Relaxed surfaces of RuSSe (P213)

Miller indices refer to the conventional cell with roughly a = 5.8 Å. A slab's termination, or an adsorbate's site, needn't be the most stable one. Unless it was free, the lattice is the bulk crystal's, which may come from another functional.

A (100) slab with O added as an adsorbate (1 O, 8 Ru, 8 S and 8 Se atoms), relaxed in r2SCAN with the first 16 atoms held:
25
Lattice="5.8035 0 0 0 5.8035 0 0 0 24.4934" pbc="T T F"
Se 2.191 0.693 5.954
S 0.673 3.601 6.057
Ru 5.791 5.684 6.718
Ru 2.788 2.888 6.802
Se 5.103 2.188 7.288
S 3.562 5.109 7.288
S 2.226 2.247 8.859
Se 0.688 5.141 8.872
Ru 2.95 0.077 9.496
Ru 0.04 2.877 9.587
S 5.128 0.7 10.229
Se 3.587 3.616 10.24
Se 2.216 0.714 11.754
S 0.675 3.602 11.765
Ru 5.763 5.779 12.406
Ru 2.854 2.979 12.498
Se 5.11 2.232 13.113
S 3.591 5.152 13.132
S 2.242 2.22 14.712
Se 0.717 5.085 14.694
Ru 3.027 5.796 15.196
Ru 0.002 2.778 15.277
S 5.072 0.746 15.887
Se 3.613 3.607 16.052
O 5.262 0.521 17.345

A (100) slab with O added as an adsorbate (1 O, 8 Ru, 8 S and 8 Se atoms, net moment 2 μB), relaxed in r2SCAN with the first 16 atoms held:
25
Lattice="5.8035 0 0 0 5.8035 0 0 0 24.4934" pbc="T T F"
Se 2.191 0.693 5.954
S 0.673 3.601 6.057
Ru 5.791 5.684 6.718
Ru 2.788 2.888 6.802
Se 5.103 2.188 7.288
S 3.562 5.109 7.288
S 2.226 2.247 8.859
Se 0.688 5.141 8.872
Ru 2.95 0.077 9.496
Ru 0.04 2.877 9.587
S 5.128 0.7 10.229
Se 3.587 3.616 10.24
Se 2.216 0.714 11.754
S 0.675 3.602 11.765
Ru 5.763 5.779 12.406
Ru 2.854 2.979 12.498
Se 5.132 2.25 13.102
S 3.589 5.152 13.134
S 2.337 2.255 14.727
Se 0.728 5.175 14.703
Ru 3.051 0.025 15.194
Ru 0.096 2.868 15.494
S 5.168 0.687 15.995
Se 3.6 3.641 16.099
O 0.705 3.225 17.118

A (100) slab with O added as an adsorbate (1 O, 8 Ru, 8 S and 8 Se atoms), relaxed in r2SCAN with the first 16 atoms held:
25
Lattice="5.8035 0 0 0 5.8035 0 0 0 24.4934" pbc="T T F"
Se 2.191 0.693 5.954
S 0.673 3.601 6.057
Ru 5.791 5.684 6.718
Ru 2.788 2.888 6.802
Se 5.103 2.188 7.288
S 3.562 5.109 7.288
S 2.226 2.247 8.859
Se 0.688 5.141 8.872
Ru 2.95 0.077 9.496
Ru 0.04 2.877 9.587
S 5.128 0.7 10.229
Se 3.587 3.616 10.24
Se 2.216 0.714 11.754
S 0.675 3.602 11.765
Ru 5.763 5.779 12.406
Ru 2.854 2.979 12.498
Se 5.111 2.238 13.124
S 3.575 5.144 13.131
S 2.217 2.192 14.681
Se 0.692 5.098 14.718
Ru 3.001 5.803 15.194
Ru 0.009 2.774 15.287
S 5.116 0.704 15.952
Se 3.662 3.638 15.954
O 3.25 3.413 17.525

A (100) slab with S added as an adsorbate (8 Ru, 9 S and 8 Se atoms, net moment 2 μB), relaxed in r2SCAN with the first 16 atoms held:
25
Lattice="5.8035 0 0 0 5.8035 0 0 0 24.4934" pbc="T T F"
Se 2.191 0.693 5.954
S 0.673 3.601 6.057
Ru 5.791 5.684 6.718
Ru 2.788 2.888 6.802
Se 5.103 2.188 7.288
S 3.562 5.109 7.288
S 2.226 2.247 8.859
Se 0.688 5.141 8.872
Ru 2.95 0.077 9.496
Ru 0.04 2.877 9.587
S 5.128 0.7 10.229
Se 3.587 3.616 10.24
Se 2.216 0.714 11.754
S 0.675 3.602 11.765
Ru 5.763 5.779 12.406
Ru 2.854 2.979 12.498
Se 5.102 2.245 13.123
S 3.566 5.157 13.098
S 2.208 2.289 14.704
Se 0.625 5.14 14.725
Ru 5.772 2.826 15.275
Ru 2.922 0.07 15.414
S 5.129 0.745 15.984
Se 3.556 3.575 16.093
S 2.26 0.509 17.432

A (100) slab with S added as an adsorbate (8 Ru, 9 S and 8 Se atoms), relaxed in r2SCAN with the first 16 atoms held:
25
Lattice="5.8035 0 0 0 5.8035 0 0 0 24.4934" pbc="T T F"
Se 2.191 0.693 5.954
S 0.673 3.601 6.057
Ru 5.791 5.684 6.718
Ru 2.788 2.888 6.802
Se 5.103 2.188 7.288
S 3.562 5.109 7.288
S 2.226 2.247 8.859
Se 0.688 5.141 8.872
Ru 2.95 0.077 9.496
Ru 0.04 2.877 9.587
S 5.128 0.7 10.229
Se 3.587 3.616 10.24
Se 2.216 0.714 11.754
S 0.675 3.602 11.765
Ru 5.763 5.779 12.406
Ru 2.854 2.979 12.498
S 3.596 5.152 13.132
Se 5.127 2.251 13.157
S 2.289 2.228 14.594
Se 0.733 5.133 14.728
Ru 3.042 0.05 15.206
Ru 0.204 2.823 15.453
S 5.211 0.668 16.035
Se 3.569 3.646 16.035
S 1.613 3.035 17.306

A (100) slab with S added as an adsorbate (8 Ru, 9 S and 8 Se atoms), relaxed in r2SCAN with the first 16 atoms held:
25
Lattice="5.8035 0 0 0 5.8035 0 0 0 24.4934" pbc="T T F"
Se 2.191 0.693 5.954
S 0.673 3.601 6.057
Ru 5.791 5.684 6.718
Ru 2.788 2.888 6.802
Se 5.103 2.188 7.288
S 3.562 5.109 7.288
S 2.226 2.247 8.859
Se 0.688 5.141 8.872
Ru 2.95 0.077 9.496
Ru 0.04 2.877 9.587
S 5.128 0.7 10.229
Se 3.587 3.616 10.24
Se 2.216 0.714 11.754
S 0.675 3.602 11.765
Ru 5.763 5.779 12.406
Ru 2.854 2.979 12.498
Se 5.116 2.274 13.099
S 3.588 5.145 13.147
S 2.249 2.209 14.714
Se 0.751 5.032 14.68
Ru 0.019 2.772 15.29
Ru 3.01 5.764 15.251
S 5.139 0.726 15.84
Se 3.617 3.562 16.081
S 0.197 1.39 17.517

A (100) slab with S added as an adsorbate (8 Ru, 9 S and 8 Se atoms), relaxed in r2SCAN with the first 16 atoms held:
25
Lattice="5.8035 0 0 0 5.8035 0 0 0 24.4934" pbc="T T F"
Se 2.191 0.693 5.954
S 0.673 3.601 6.057
Ru 5.791 5.684 6.718
Ru 2.788 2.888 6.802
Se 5.103 2.188 7.288
S 3.562 5.109 7.288
S 2.226 2.247 8.859
Se 0.688 5.141 8.872
Ru 2.95 0.077 9.496
Ru 0.04 2.877 9.587
S 5.128 0.7 10.229
Se 3.587 3.616 10.24
Se 2.216 0.714 11.754
S 0.675 3.602 11.765
Ru 5.763 5.779 12.406
Ru 2.854 2.979 12.498
Se 5.111 2.241 13.115
S 3.583 5.149 13.132
S 2.243 2.22 14.71
Se 0.726 5.067 14.684
Ru 3.015 5.788 15.202
Ru 0.004 2.787 15.283
S 5.076 0.734 15.873
Se 3.599 3.596 16.063
S 5.27 0.524 17.805

A (100) slab (8 Ru, 8 S and 8 Se atoms), relaxed in HSE06+D4 with the first 16 atoms held:
24
Lattice="5.8035 0 0 0 5.8035 0 0 0 24.4934" pbc="T T F"
Se 2.191 0.693 5.954
S 0.673 3.601 6.057
Ru 5.791 5.684 6.718
Ru 2.788 2.888 6.802
Se 5.103 2.188 7.288
S 3.562 5.109 7.288
S 2.226 2.247 8.859
Se 0.688 5.141 8.872
Ru 2.95 0.077 9.496
Ru 0.04 2.877 9.587
S 5.128 0.7 10.229
Se 3.587 3.616 10.24
Se 2.216 0.714 11.754
S 0.675 3.602 11.765
Ru 5.763 5.779 12.406
Ru 2.854 2.979 12.498
Se 5.131 2.261 13.076
S 3.557 5.174 13.086
S 2.254 2.239 14.664
Se 0.69 5.119 14.66
Ru 3.002 0.014 15.141
Ru 0.021 2.811 15.221
S 5.141 0.704 15.85
Se 3.598 3.599 15.943

A (100) slab with O added as an adsorbate (1 O, 8 Ru, 8 S and 8 Se atoms), relaxed in HSE06+D4 with the first 16 atoms held:
25
Lattice="5.8035 0 0 0 5.8035 0 0 0 24.4934" pbc="T T F"
Se 2.191 0.693 5.954
S 0.673 3.601 6.057
Ru 5.791 5.684 6.718
Ru 2.788 2.888 6.802
Se 5.103 2.188 7.288
S 3.562 5.109 7.288
S 2.226 2.247 8.859
Se 0.688 5.141 8.872
Ru 2.95 0.077 9.496
Ru 0.04 2.877 9.587
S 5.128 0.7 10.229
Se 3.587 3.616 10.24
Se 2.216 0.714 11.754
S 0.675 3.602 11.765
Ru 5.763 5.779 12.406
Ru 2.854 2.979 12.498
Se 5.125 2.254 13.066
S 3.57 5.176 13.083
S 2.254 2.246 14.669
Se 0.705 5.107 14.658
Ru 3.018 0.015 15.143
Ru 0.007 2.794 15.221
S 5.082 0.745 15.795
Se 3.598 3.602 15.958
O 5.25 0.526 17.248

A (100) slab with S added as an adsorbate (8 Ru, 9 S and 8 Se atoms), relaxed in HSE06+D4 with the first 16 atoms held:
25
Lattice="5.8035 0 0 0 5.8035 0 0 0 24.4934" pbc="T T F"
Se 2.191 0.693 5.954
S 0.673 3.601 6.057
Ru 5.791 5.684 6.718
Ru 2.788 2.888 6.802
Se 5.103 2.188 7.288
S 3.562 5.109 7.288
S 2.226 2.247 8.859
Se 0.688 5.141 8.872
Ru 2.95 0.077 9.496
Ru 0.04 2.877 9.587
S 5.128 0.7 10.229
Se 3.587 3.616 10.24
Se 2.216 0.714 11.754
S 0.675 3.602 11.765
Ru 5.763 5.779 12.406
Ru 2.854 2.979 12.498
Se 5.125 2.288 13.048
S 3.566 5.17 13.1
Se 0.735 5.058 14.646
S 2.253 2.233 14.67
Ru 0.012 2.779 15.222
Ru 2.998 5.789 15.194
S 5.151 0.731 15.746
Se 3.593 3.56 15.985
S 0.131 1.301 17.479
